Relaxed structures: Im-3m W(110) on F-43m BN(110)

4 cells of W(110) on 3 of BN(110), with [1-10] along [1-1-2]; the film is strained by −1.0% and −1.0% in the plane and +0.9% along its normal. The learned potential PET-MAD placed the film on the substrate, for up to three pairs of terminations. DFT then relaxed up to 6 Å on each side of the interface, with the rest of the substrate held and the rest of the film rigid, and the same atoms of each slab alone.

The strained slab of Im-3m W(110) alone (W24), relaxed in r2SCAN+rVV10:
24
Lattice="2.5531 3.6106 0 -5.1061 3.6106 0 0 0 25.6" pbc="T T F"
W -1.3 3.007 7.237
W 1.253 3.91 7.237
W -3.853 4.813 7.237
W -1.3 5.715 7.237
W -0.025 2.106 9.42
W -2.578 3.911 9.42
W -0.025 4.814 9.42
W -2.578 6.619 9.42
W -1.302 3.008 11.675
W 1.251 3.911 11.675
W -3.855 4.814 11.675
W -1.302 5.716 11.675
W -0.027 2.105 13.929
W -2.579 3.911 13.929
W -0.027 4.813 13.929
W -2.579 6.619 13.929
W -1.3 3.007 16.172
W 1.253 3.909 16.172
W -3.853 4.812 16.172
W -1.3 5.715 16.172
W -0.021 2.101 18.345
W -2.574 3.906 18.345
W -0.021 4.809 18.345
W -2.574 6.614 18.345
